Relaxed structures: P-6m2 WC(10-10) on R-3m Bi(01-12)

5 cells of WC(10-10) on 2 of Bi(01-12), with [2-423] along [20-2-1]; the film is strained by +4.7% and +0.6% in the plane and −1.5% along its normal. The learned potential PET-MAD placed the film on the substrate, for up to three pairs of terminations. DFT then relaxed up to 6 Å on each side of the interface, with the rest of the substrate held and the rest of the film rigid, and the same atoms of each slab alone.

The strained slab of P-6m2 WC(10-10) alone (25 C and 25 W atoms), relaxed in r2SCAN+rVV10:
50
Lattice="4.5237 4.7916 0 -4.5237 4.7916 0 0 0 24" pbc="T T F"
C -0.871 2.224 6.795
C 2.748 4.141 6.795
C 0.034 5.099 6.795
C -2.68 6.057 6.796
C 0.939 7.974 6.796
W 0.032 0.307 7.361
W 0.937 3.182 7.361
W -1.777 4.14 7.361
W 1.842 6.057 7.361
W -0.872 7.015 7.361
C 2.295 2.704 9.06
C -0.419 3.663 9.06
C -3.133 4.621 9.06
C 3.2 5.579 9.06
C 0.486 6.538 9.06
W 0.486 1.746 9.864
W -2.228 2.704 9.864
W 1.39 4.621 9.864
W -1.324 5.579 9.864
W -0.419 8.454 9.864
C -0.871 2.226 11.528
C 2.748 4.143 11.528
C 0.034 5.101 11.528
C -2.68 6.059 11.528
C 0.939 7.976 11.528
W 0.032 0.308 12.347
W 0.937 3.183 12.347
W -1.777 4.141 12.347
W 1.842 6.058 12.347
W -0.873 7.016 12.347
C 2.292 2.706 14.002
C -0.422 3.664 14.002
C -3.136 4.623 14.002
C 3.197 5.581 14.002
C 0.483 6.539 14.002
W 0.484 1.747 14.844
W -2.231 2.705 14.844
W 1.388 4.622 14.844
W -1.326 5.58 14.844
W -0.421 8.455 14.844
C -0.875 2.226 16.545
C 2.744 4.143 16.545
C 0.03 5.101 16.545
C -2.684 6.059 16.545
C 0.935 7.976 16.545
W 0.031 0.307 17.208
W 0.936 3.182 17.208
W -1.779 4.14 17.208
W 1.84 6.057 17.208
W -0.874 7.015 17.208
